Relaxed structures from a DFT study of interstitial H near the interface of amorphous HfO2 on amorphous InGaZn4O7

They can include metastable forms and reference structures, such as a clean host or a free molecule. Learned potentials proposed many of the starting structures, and made any amorphous part.

A periodic cell (Ga22HHf80In22O314Zn88, charge -1), relaxed in HSE06:
527
Lattice="11 11 0 -11 11 0 0 0 26.5684" pbc="T T T"
O -6.611 8.599 0.116
O 4.395 8.594 0.125
O -0.051 7.106 0.55
O 2.937 17.468 0.646
O -0.055 18.102 0.55
O 2.946 6.464 0.65
In 1.471 2.511 0.838
In 1.478 13.508 0.828
O -4.236 8.946 0.916
O 6.772 8.945 0.913
O -1.291 9.486 0.884
O -1.288 20.483 0.893
Zn 0.15 10.781 1.041
Zn 0.146 21.784 1.042
Zn -3.66 7.084 1.096
Zn -3.658 18.079 1.103
O -4.835 5.53 1.31
O -4.839 16.53 1.32
Zn -8.146 8.359 1.427
Zn 2.858 8.355 1.429
O -9.135 9.964 1.436
Zn -5.096 12.77 1.417
Zn 5.913 12.763 1.413
O 1.279 15.462 1.442
O 1.282 4.468 1.457
O 1.861 9.955 1.453
O -5.84 10.958 1.503
O 5.165 10.952 1.512
In -3.028 10.486 1.571
In 7.979 10.483 1.577
O -0.131 1.574 2.017
Zn 4.417 6.023 1.973
O -0.133 12.575 2.009
Zn 4.422 17.029 1.957
Zn 3.32 11.048 2.144
Zn -7.683 11.061 2.138
Zn -0.836 7.91 2.178
Zn -0.841 18.903 2.182
O -3.178 12.412 2.278
O 7.829 12.407 2.286
O 2.631 12.853 2.442
Zn -5.484 9.133 2.496
Zn 5.529 9.124 2.494
O -8.374 12.863 2.459
O -5.596 14.2 2.59
O 5.424 14.192 2.589
O -2.099 4.106 2.673
Zn -4.08 4.354 2.687
O -2.115 15.105 2.687
Zn -4.093 15.352 2.707
Ga -1.695 2.346 2.759
O -2.572 7.223 2.775
Ga -1.699 13.346 2.755
O -2.577 18.224 2.784
O -6.796 7.798 2.869
O 4.214 7.799 2.878
Zn 1.476 5.166 3.199
Zn 1.48 16.161 3.183
O 3.456 5.405 3.606
O -3.972 9.94 3.572
O 7.034 9.935 3.572
O 3.464 16.386 3.567
Zn 0.987 1.839 3.708
O 0.112 6.495 3.662
Zn 0.988 12.82 3.697
In -7.263 14.199 3.728
In 3.742 14.192 3.706
O 0.11 17.485 3.657
O -0.757 9.159 3.924
O -0.752 20.155 3.925
O -7.036 10.59 4.002
O 3.957 10.577 4.011
In -1.955 5.684 4.113
In -1.968 16.688 4.122
O 1.726 3.52 4.423
Zn -2.808 8.645 4.402
Zn 8.205 8.663 4.43
Zn -5.238 11.201 4.415
Zn 5.759 11.189 4.405
O 1.725 14.502 4.396
O -1.044 1.871 4.498
O -1.054 12.867 4.492
O -3.901 4.862 4.607
Ga 3.6 7.031 4.611
O 2.173 8.346 4.586
O -3.919 15.87 4.628
Ga 3.575 18.009 4.601
O 2.17 19.363 4.565
Zn -0.891 10.935 4.721
Zn 10.13 10.934 4.722
Ga 0.39 7.942 4.778
Ga 0.396 18.933 4.769
O -5.992 13.073 5.047
O 5.01 13.056 5.026
O -9.74 11.306 5.088
O 1.255 11.291 5.084
Ga -8.28 10.032 5.16
Ga 2.718 10.023 5.175
Zn 6.369 14.343 5.466
Zn -4.643 14.362 5.51
O -2.727 7.18 5.655
O -5.969 7.376 5.675
O 5.033 7.384 5.707
O -2.728 18.183 5.67
Zn 1.043 4.678 5.895
O -0.962 4.95 5.853
Zn 1.022 15.659 5.854
O -0.976 15.946 5.857
Zn -4.489 6.139 6.047
Zn -1.44 3.05 6.095
O -2.133 10.431 6.114
O 8.879 10.409 6.102
Zn -1.452 14.042 6.091
Zn -4.49 17.146 6.083
O 2.365 17.07 6.102
O 2.372 6.085 6.229
O -5.024 10.839 6.404
O 5.982 10.828 6.396
Ga 1.18 1.348 6.644
O 0.071 7.938 6.582
Ga 1.177 12.333 6.638
O 0.086 18.929 6.578
O 7.761 13.408 6.725
Zn -5.711 8.947 6.799
Zn 5.294 8.95 6.837
Zn -6.337 12.322 6.785
Zn 4.665 12.311 6.764
O -3.246 13.416 6.75
O 5.359 15.488 6.847
O 0.465 2.997 6.919
O -7.746 9.507 6.881
O 3.257 9.49 6.896
Ga 7.659 11.495 6.937
O 0.453 13.981 6.896
O -5.649 15.514 6.899
Ga -3.351 11.505 6.961
In -1.547 6.56 7.308
Zn -0.853 9.572 7.344
In -1.554 17.565 7.321
O -8.158 12.129 7.396
O 2.845 12.111 7.381
Zn 3.701 16.315 7.352
Zn -0.828 20.573 7.353
Zn 3.705 5.331 7.475
Zn 1.983 18.697 7.503
Zn 1.998 7.681 7.551
O 0.086 0.314 7.703
O 0.094 11.294 7.705
O -3.379 5.53 7.959
O -3.386 16.548 8.002
O -4.769 8.341 8.415
O 6.255 8.341 8.434
In -4.436 14.692 8.448
In 6.562 14.674 8.408
Ga -8.346 10.479 8.491
Ga 2.66 10.466 8.495
O 5.225 13.037 8.499
O -5.779 13.055 8.519
O 3.457 17.86 8.589
Zn 0.641 3.903 8.711
O -0.317 5.592 8.719
O -1.678 8.402 8.719
O 7.669 11.264 8.745
Zn 0.621 14.899 8.683
O -0.335 16.586 8.725
O -1.655 19.408 8.726
O 3.482 6.893 8.778
O -3.345 11.258 8.771
O 2.581 15.152 8.839
O 1.434 20.122 8.849
O 2.598 4.165 8.928
O 1.448 9.103 8.866
Zn -7.695 13.371 9.238
Zn 3.306 13.381 9.193
Ga 0.252 0.945 9.436
Ga 0.245 11.945 9.431
In -4.25 6.478 9.577
Zn -6.493 8.309 9.563
O -6.818 10.271 9.616
O 4.179 10.264 9.638
Zn -5.279 11.548 9.612
Zn 5.733 11.542 9.605
In -4.271 17.512 9.621
Zn 4.545 8.325 9.698
O -0.311 2.615 9.812
In -3.361 9.351 9.841
In 7.667 9.372 9.829
O -8.953 11.81 9.826
O 2.045 11.815 9.807
O -0.314 13.616 9.8
O 5.332 15.947 10.014
O -5.648 15.949 10.064
In -0.153 8.947 10.219
In -0.135 19.962 10.244
In 3.257 16.587 10.308
In 3.296 5.569 10.435
O -0.894 10.909 10.366
O 10.096 10.919 10.366
Zn 8.265 12.384 10.42
O -3.643 14.14 10.418
O 7.371 14.159 10.378
Ga -0.704 5.936 10.457
Zn -2.773 12.354 10.461
Ga -0.735 16.941 10.457
O -2.543 6.114 10.855
O -4.741 7.971 10.917
O 6.214 8.066 10.941
O -2.573 17.126 10.876
O 0.502 7.182 11.046
O 4.052 13.154 11.033
O -4.142 11.006 11.121
O 6.909 11.047 11.095
O -6.936 13.117 11.072
O 0.464 18.177 11.059
O -7.355 7.495 11.203
Zn 5.567 14.402 11.342
Zn -5.44 14.381 11.378
O -2.032 8.909 11.479
O -2.041 19.911 11.485
Zn -2.545 4.282 11.624
O 3.728 7.356 11.582
In -7.625 10.963 11.574
In 3.34 11.08 11.559
Zn -2.558 15.285 11.634
O -0.512 4.585 11.711
O -0.541 15.592 11.714
Zn -0.22 2.648 11.771
Zn -0.227 13.659 11.755
O -9.424 9.94 11.982
O 1.6 9.966 11.988
Zn 2.013 8.095 12.092
O 2.414 15.773 12.065
Zn 2.022 19.059 12.065
O 2.435 4.728 12.161
Zn -1.511 10.65 12.241
Zn 9.465 10.664 12.238
O -1.901 12.623 12.289
O 9.092 12.646 12.292
Zn -8.239 13.711 12.41
Zn 2.763 13.812 12.386
Zn -2.703 7.421 12.508
Ga -5.887 7.835 12.45
Zn -2.722 18.427 12.522
Ga 5.161 8.043 12.6
O 4.741 9.852 12.632
O -6.291 9.642 12.652
O 1.044 1.904 12.991
Zn -4.651 10.743 12.973
Zn 6.423 10.833 12.952
O 1.052 12.948 12.968
Zn 0.653 16.5 13.031
Zn 0.567 5.519 13.087
O 5.254 14.935 13.195
O -5.825 15.008 13.208
H 4.265 17.56 13.302
O 6.521 7.028 13.407
O -4.416 7.12 13.444
O -7.181 11.915 13.476
O 3.718 12.045 13.481
O -2.788 4.147 13.551
O -2.787 15.117 13.56
O 1.461 7.192 13.709
Zn -9.941 10.905 13.723
Zn 1.077 10.938 13.718
O 1.472 18.209 13.704
Zn 3.511 4.977 13.808
O -1.407 6.685 13.845
O -4.419 12.612 13.821
Zn 3.574 16.144 13.754
Zn -4.492 5.178 13.922
O -0.773 10.015 13.891
O 6.591 12.606 13.854
Ga -2.706 13.286 13.863
Ga 8.289 13.32 13.868
O -1.458 17.717 13.879
O -0.794 21.012 13.886
Zn -4.477 16.103 13.972
Zn -0.238 8.158 14.305
O 7.183 9.583 14.273
Zn -0.219 19.151 14.286
O 2.972 3.14 14.431
O -3.817 9.643 14.353
O 2.977 14.316 14.386
O 4.511 8.158 14.617
Zn 4.086 10.343 14.597
O -0.024 15.341 14.626
O -0.049 4.324 14.652
Zn -6.905 10.265 14.667
Hf -6.146 13.212 14.718
Hf 4.841 13.296 14.674
O 2.229 9.77 14.918
Hf 1.12 2.72 15.012
O -6.469 8.328 15.021
O -8.82 9.791 14.955
Hf 1.171 13.759 14.985
O -1.665 12.565 15.191
O 9.323 12.569 15.186
Hf -1.718 5.31 15.343
Hf -1.695 16.299 15.328
Hf 2.589 7.74 15.387
Hf 8.744 10.347 15.374
Hf -2.219 10.362 15.4
Hf 2.584 18.755 15.435
O 3.066 5.766 15.506
Hf -4.466 7.9 15.538
Hf 6.521 7.856 15.5
O -3.725 5.934 15.607
O -10.053 11.899 15.632
O 1.014 11.907 15.582
O 2.982 16.798 15.615
O -3.716 16.916 15.608
O 4.787 11.719 16.015
O 0.655 7.942 16.11
O -2.464 8.37 16.107
O -6.184 11.707 16.075
O -5.902 14.791 16.057
O 5.075 14.81 16.075
O 0.623 18.971 16.124
O -2.54 19.37 16.12
O -2.793 3.803 16.234
O -2.782 14.801 16.238
O -0.698 10.027 16.63
O -3.404 11.487 16.601
O 7.554 11.481 16.556
O -0.766 21.022 16.633
O 1.833 3.333 16.827
O 1.846 14.317 16.827
Hf -9.704 10.291 16.887
Hf 1.346 10.303 16.857
O 5.395 6.574 17.007
O 5.843 9.118 16.955
O -1.17 6.046 17.14
O -5.595 6.551 17.055
O -4.995 9.102 17.125
O -1.174 17.045 17.126
Hf 3.388 4.639 17.19
O 2.918 8.749 17.174
Hf -2.233 13.115 17.224
Hf 8.75 13.101 17.212
Hf 3.377 15.659 17.219
O -8.151 8.753 17.261
Hf -4.408 4.743 17.368
Hf -4.388 15.722 17.372
Hf -0.915 19.053 17.446
Hf -0.864 8.052 17.457
Hf -5.106 11.071 17.71
Hf 5.853 11.081 17.653
O -0.746 3.524 18.06
O -9.061 11.71 18.099
O 1.964 11.714 18.078
O -0.728 14.53 18.066
Hf -6.501 7.949 18.17
Hf 4.491 7.928 18.174
O -0.854 1.047 18.308
O -0.842 12.048 18.314
O -3.74 13.853 18.329
O 7.252 13.852 18.318
O 3.01 6.237 18.381
Hf 0.904 2.31 18.525
Hf 0.921 13.31 18.518
O -6.091 15.261 18.524
O 4.919 15.263 18.547
O 3.031 17.245 18.463
O 0.393 9.378 18.626
O 0.302 20.39 18.649
O -3.308 16.81 18.749
O -3.312 5.831 18.759
O -2.199 8.659 18.933
O -2.256 19.651 18.921
O -6.3 9.903 18.965
O 4.745 9.876 18.955
O 7.482 11.258 19.016
O -3.51 11.26 19.068
O 2.337 3.803 19.216
Hf -1.443 5.106 19.193
O -5.887 12.491 19.247
O 5.098 12.482 19.213
O 2.336 14.805 19.219
Hf -1.43 16.111 19.197
O 0.32 6.849 19.35
O 0.31 17.841 19.356
Hf -1.635 10.611 19.579
Hf 9.352 10.597 19.563
O -5.381 7.445 19.845
O 5.634 7.423 19.839
Hf 1.848 5.668 20.117
Hf -6.801 14.217 20.107
Hf 4.198 14.221 20.109
Hf 1.85 16.673 20.137
Hf -3.335 7.676 20.277
Hf 7.664 7.673 20.3
Hf -3.789 12.977 20.337
Hf 7.204 12.97 20.294
O -2.353 3.623 20.372
Hf 1.072 8.756 20.374
O -2.338 14.621 20.38
Hf 1.052 19.759 20.378
O 0.623 1.995 20.525
O 0.644 12.984 20.518
O -8.61 10.296 20.592
O 2.405 10.297 20.58
Hf -6.648 10.959 20.575
Hf 4.364 10.955 20.553
O -0.061 4.666 20.735
O 2.735 7.555 20.692
O -0.056 15.658 20.743
O 8.974 12.111 20.84
O 2.694 18.556 20.773
O -2.018 6.395 20.938
O -2.008 12.115 20.863
O -2.017 17.386 20.942
O -0.121 10.32 21.048
O -5.095 14.409 21.122
O 5.908 14.386 21.123
O -0.133 21.326 21.055
O 3.572 4.973 21.215
O 3.343 12.646 21.186
O -7.673 12.655 21.187
O 3.568 15.957 21.237
O -2.646 9.503 21.294
O 8.353 9.499 21.291
O 6.162 11.504 21.43
O -4.844 11.507 21.451
Hf -1.005 2.724 21.574
Hf -0.971 13.73 21.564
Hf -6.302 7.362 21.686
Hf 4.696 7.366 21.679
Hf -9.428 11.709 21.844
Hf 1.591 11.705 21.847
O -6.281 9.425 21.9
O 4.721 9.427 21.89
O -0.041 7.962 22.068
O -0.043 18.957 22.062
O -4.28 7.963 22.154
O 6.715 7.969 22.164
O 1.4 5.905 22.33
O 1.39 16.881 22.354
Hf -0.782 5.882 22.469
Hf -0.786 16.879 22.483
O -5.234 5.867 22.651
O 5.755 5.873 22.651
Hf -4.39 10.013 22.707
Hf 6.605 10.024 22.707
O -3.159 13.516 22.674
O 7.873 13.524 22.682
Hf -1.103 9.845 22.85
O -0.167 1.143 22.947
O -0.157 12.126 22.947
O 1.712 14.188 22.938
Hf -1.1 20.841 22.858
O 1.736 3.221 22.961
O -9.424 9.716 23.022
O 1.609 9.707 23.014
Hf 6.545 15.045 22.976
Hf -4.458 15.055 22.984
O -0.694 3.927 23.197
Hf 2.949 4.648 23.154
O -0.708 14.921 23.2
Hf 2.927 15.613 23.163
O -2.714 5.468 23.446
O 3.578 7.263 23.373
Hf 1.55 7.689 23.449
O -2.722 16.471 23.45
O 3.592 18.269 23.385
Hf 1.567 18.688 23.428
O -2.711 10.862 23.564
O 8.29 10.862 23.562
O -6.377 14.466 23.637
O 4.621 14.456 23.631
O -2.152 8.246 23.782
O -8.641 11.965 23.788
O 2.381 11.954 23.785
O -2.149 19.241 23.781
Hf -3.886 7.06 24.093
Hf -3.887 18.065 24.098
O -5.271 11.582 24.24
O 5.736 11.581 24.234
Hf 0.536 2.453 24.489
O -0.027 6.713 24.481
O -4.921 8.879 24.496
O 6.071 8.879 24.499
Hf 0.524 13.44 24.49
O -0.021 17.719 24.477
Hf -3.25 12.482 24.646
Hf 7.764 12.484 24.65
O -0.224 9.667 24.755
O -0.244 20.685 24.773
Zn -1.863 4.12 24.888
O 2.464 5.658 24.863
Hf -6.942 12.86 24.852
Hf 4.069 12.851 24.851
Zn -1.867 15.114 24.897
O 2.469 16.648 24.862
Hf -9.172 10.411 25.013
Hf 1.841 10.409 25.006
O -3.821 14.555 24.975
O 7.174 14.552 24.969
O -1.459 2.088 25.114
O -1.464 13.078 25.109
O -5.397 6.106 25.257
O 5.602 6.103 25.257
O 2.151 8.392 25.27
O 2.14 19.389 25.259
Hf -7.094 7.136 25.472
Hf 3.908 7.139 25.472
O 2.397 2.894 25.583
Hf -1.146 8.085 25.64
O 2.395 13.892 25.561
Hf -1.142 19.085 25.642
O -0.011 4.096 25.73
O -7.336 11.005 25.75
O -0.014 15.093 25.723
O 3.672 11.001 25.758
O -2.804 6.987 25.907
O -2.806 17.992 25.91
O 0.817 0.882 26.049
O 0.822 11.874 26.044
Hf -5.441 10.164 26.054
Hf 5.565 10.16 26.062
O -3.716 11.361 26.309
O 7.285 11.366 26.315
Zn -5.101 15.382 26.265
Zn 5.899 15.381 26.257
Hf 1.086 5.635 26.391
O -5.899 13.585 26.375
O 5.098 13.584 26.377
Hf 1.083 16.636 26.383
